Relaxed structures: Pmmn Cu3Sn(100) on P63/mmc Dy(0001)

4 cells of Cu3Sn(100) on 9 of Dy(0001), with [012] along [11-20]; the film is strained by −0.5% and −1.1% in the plane and +1.0% along its normal. The learned potential PET-MAD placed the film on the substrate, for up to three pairs of terminations. DFT then relaxed up to 6 Å on each side of the interface, with the rest of the substrate held and the rest of the film rigid, and the same atoms of each slab alone.

The interface (72 Cu, 45 Dy and 24 Sn atoms), relaxed in r2SCAN+rVV10:
141
Lattice="10.8597 0 0 -5.4298 9.4047 0 0 0 38.4" pbc="T T F"
Dy 1.81 1.032 6.717
Dy 5.43 1.032 6.717
Dy 9.05 1.032 6.717
Dy 0 4.167 6.717
Dy 3.62 4.167 6.717
Dy 7.24 4.167 6.717
Dy -1.81 7.302 6.717
Dy 1.81 7.302 6.717
Dy 5.43 7.302 6.717
Dy 0.001 2.087 9.46
Dy 3.621 2.087 9.46
Dy 7.24 2.087 9.46
Dy -1.809 5.222 9.46
Dy 1.81 5.222 9.46
Dy 5.43 5.222 9.46
Dy -3.619 8.357 9.46
Dy 0.001 8.357 9.46
Dy 3.621 8.357 9.46
Dy 1.81 1.045 12.32
Dy 5.43 1.045 12.32
Dy 9.05 1.045 12.32
Dy 0 4.18 12.32
Dy 3.62 4.18 12.32
Dy 7.24 4.18 12.32
Dy -1.81 7.315 12.32
Dy 1.81 7.315 12.32
Dy 5.43 7.315 12.32
Dy 0.005 2.083 15.136
Dy 3.596 2.08 15.072
Dy 7.229 2.132 15.099
Dy 5.472 5.199 15.087
Dy 3.555 8.327 15.056
Dy -3.618 8.379 15.132
Dy -1.818 5.225 15.219
Dy 1.796 5.228 15.173
Dy -0.002 8.346 15.18
Dy 9.016 0.913 17.798
Dy 3.726 4.149 17.843
Dy 5.314 7.361 17.795
Dy 5.455 1.111 17.858
Dy 1.817 1.051 17.979
Dy -0.028 4.11 18.081
Dy 7.254 4.173 18.147
Dy -1.876 7.319 18.081
Dy 1.765 7.27 18.133
Cu 3.682 2.089 20.32
Cu 5.038 9.145 20.273
Cu 6.447 2.204 20.431
Cu 5.153 4.406 20.438
Cu 3.751 6.881 20.375
Cu 2.424 9.171 20.372
Cu 1.009 2.106 20.54
Sn 9.163 2.213 20.502
Sn 2.28 4.5 20.481
Sn 6.519 6.766 20.49
Sn -0.367 9.06 20.49
Cu -3.072 9.184 20.52
Cu 0.774 6.672 20.71
Cu -0.433 4.527 20.804
Cu -1.695 6.676 20.784
Cu 7.825 4.48 20.851
Sn 2.369 7.597 22.636
Sn 0.953 0.508 22.684
Cu 3.678 0.519 22.698
Cu 9.093 0.538 22.654
Cu 6.49 0.572 22.661
Cu 2.332 2.858 22.697
Sn 5.05 2.864 22.681
Cu 3.78 5.265 22.662
Cu 5.059 7.544 22.655
Cu 7.747 2.81 22.764
Cu -0.268 2.91 22.779
Cu 1.026 5.177 22.813
Cu 6.342 5.237 22.758
Cu -3.013 7.645 22.765
Cu -0.411 7.631 22.805
Sn -1.711 5.236 23.01
Cu 3.731 6.823 24.847
Cu 3.607 2.039 24.869
Cu 1.06 2.104 24.88
Cu 6.448 2.089 24.878
Sn 9.161 2.09 24.932
Cu 7.587 4.338 24.933
Sn 2.417 4.46 24.934
Cu 5.082 4.477 24.881
Cu 0.904 6.753 24.877
Sn 6.43 6.821 24.931
Cu 4.944 9.077 24.86
Cu -3.048 9.195 24.875
Sn -0.32 9.201 24.931
Cu 2.397 9.163 24.856
Cu -0.236 4.402 24.969
Cu -1.694 6.937 24.97
Sn 0.971 0.511 27.029
Sn 5.043 2.863 27.029
Sn -1.744 5.214 27.029
Sn 2.328 7.565 27.029
Cu 3.667 0.517 27.065
Cu 9.11 0.493 27.065
Cu 6.555 0.601 27.081
Cu 2.323 2.844 27.065
Cu 7.739 2.869 27.065
Cu -0.232 2.952 27.081
Cu 0.952 5.22 27.065
Cu 6.395 5.195 27.065
Cu 3.84 5.303 27.081
Cu -0.392 7.546 27.065
Cu 5.025 7.571 27.065
Cu -2.947 7.654 27.081
Cu 1.039 2.051 29.218
Cu 3.658 2.065 29.204
Sn 9.15 2.101 29.203
Cu 6.412 2.154 29.218
Cu 5.112 4.402 29.218
Cu 7.73 4.416 29.204
Cu -0.375 4.505 29.218
Sn 2.362 4.452 29.203
Cu -1.675 6.753 29.218
Cu 0.943 6.767 29.204
Sn 6.435 6.803 29.203
Cu 3.697 6.856 29.218
Cu 2.397 9.105 29.218
Cu 5.015 9.118 29.204
Cu -3.09 9.207 29.218
Sn -0.353 9.155 29.203
Cu 3.672 0.545 31.292
Cu 9.136 0.487 31.292
Cu 6.534 0.592 31.285
Cu 2.349 2.838 31.292
Cu -0.253 2.943 31.285
Cu 7.745 2.896 31.292
Cu 0.958 5.247 31.292
Cu 6.421 5.189 31.292
Cu 3.819 5.294 31.285
Cu -0.366 7.54 31.292
Cu -2.968 7.645 31.285
Cu 5.03 7.598 31.292
Sn 0.984 0.521 31.628
Sn 5.056 2.873 31.628
Sn -1.731 5.224 31.628
Sn 2.341 7.575 31.628

The strained slab of Pmmn Cu3Sn(100) alone (72 Cu and 24 Sn atoms), relaxed in r2SCAN+rVV10:
96
Lattice="10.8597 0 0 -5.4298 9.4047 0 0 0 25.6" pbc="T T F"
Sn 9.135 2.101 7.155
Sn 2.348 4.452 7.155
Sn 6.42 6.804 7.156
Sn -0.367 9.155 7.155
Cu 3.597 2.039 7.467
Cu 1.001 2.118 7.461
Cu 6.437 2.112 7.455
Cu 7.668 4.389 7.467
Cu -0.349 4.464 7.455
Cu 5.073 4.469 7.461
Cu 0.883 6.742 7.466
Cu -1.713 6.821 7.462
Cu 3.722 6.815 7.455
Cu 4.955 9.093 7.467
Cu -3.065 9.165 7.455
Cu 2.359 9.171 7.461
Sn 0.973 0.513 9.558
Cu 3.713 0.451 9.551
Cu 6.46 0.549 9.557
Cu 9.089 0.571 9.552
Cu 7.784 2.802 9.551
Cu -0.327 2.901 9.556
Cu 2.301 2.923 9.552
Sn 5.044 2.864 9.557
Sn -1.744 5.215 9.557
Cu 0.996 5.155 9.551
Cu 3.745 5.252 9.556
Cu 6.373 5.274 9.552
Cu 5.069 7.506 9.551
Cu -3.042 7.603 9.556
Cu -0.413 7.623 9.552
Sn 2.329 7.567 9.558
Cu 3.568 2.015 11.695
Cu 1.018 2.133 11.706
Cu 6.463 2.098 11.703
Cu -0.324 4.45 11.703
Cu 7.64 4.366 11.695
Cu 5.091 4.485 11.706
Cu 0.854 6.718 11.696
Cu -1.696 6.835 11.706
Cu 3.749 6.801 11.703
Cu 4.926 9.069 11.695
Cu -3.038 9.152 11.703
Cu 2.376 9.187 11.706
Sn 9.164 2.109 11.765
Sn 2.376 4.46 11.765
Sn 6.449 6.812 11.765
Sn -0.339 9.163 11.765
Sn 0.954 0.504 13.841
Sn 5.026 2.855 13.841
Sn -1.761 5.206 13.841
Sn 2.311 7.558 13.841
Cu 3.65 0.51 13.877
Cu 9.093 0.485 13.877
Cu 6.538 0.593 13.893
Cu 2.306 2.836 13.877
Cu -0.249 2.944 13.893
Cu 7.723 2.861 13.877
Cu 0.935 5.212 13.877
Cu 6.378 5.188 13.877
Cu 3.823 5.295 13.893
Cu -0.409 7.539 13.877
Cu -2.964 7.646 13.893
Cu 5.008 7.564 13.877
Cu 1.022 2.043 16.031
Cu 3.641 2.057 16.016
Cu 6.395 2.146 16.03
Sn 9.133 2.093 16.015
Sn 2.345 4.445 16.015
Cu 5.095 4.395 16.031
Cu 7.713 4.409 16.016
Cu -0.392 4.497 16.03
Cu -1.692 6.746 16.031
Cu 0.926 6.76 16.016
Cu 3.68 6.848 16.03
Sn 6.418 6.796 16.015
Sn -0.37 9.147 16.015
Cu 2.38 9.097 16.031
Cu 4.998 9.111 16.016
Cu -3.107 9.2 16.03
Cu 3.656 0.537 18.104
Cu 9.119 0.479 18.104
Cu 6.517 0.584 18.097
Cu 2.332 2.83 18.104
Cu -0.27 2.935 18.097
Cu 7.728 2.888 18.104
Cu 0.941 5.239 18.104
Cu 6.404 5.182 18.104
Cu 3.802 5.287 18.097
Cu -0.383 7.533 18.104
Cu -2.985 7.638 18.097
Cu 5.013 7.59 18.104
Sn 0.967 0.514 18.44
Sn 5.039 2.865 18.44
Sn -1.748 5.216 18.44
Sn 2.324 7.567 18.44
